Relaxed crystal structures

Li2MgSiS4 (Pmn21), relaxed in HSE06:
{"group": "Pmn2_1", "cell": {"a": 7.573, "b": 6.822, "c": 6.243}, "sites": [["Li", "4b", 0.2452, 0.1694, 0], ["Mg", "2a", 0, 0.356, 0.4973], ["Si", "2a", 0, 0.6726, 0.0026], ["S", "2a", 0, 0.3773, 0.8934], ["S", "2a", 0, 0.683, 0.3433], ["S", "4b", 0.2283, 0.8243, 0.8895]]}

Li2MgSiS4 (Pmn21), relaxed in PBE0:
{"group": "Pmn2_1", "cell": {"a": 7.57, "b": 6.82, "c": 6.24}, "sites": [["Li", "4b", 0.2451, 0.1693, 0], ["Mg", "2a", 0, 0.3561, 0.4973], ["Si", "2a", 0, 0.6727, 0.0027], ["S", "2a", 0, 0.3774, 0.8935], ["S", "2a", 0, 0.6831, 0.3433], ["S", "4b", 0.2283, 0.8243, 0.8895]]}
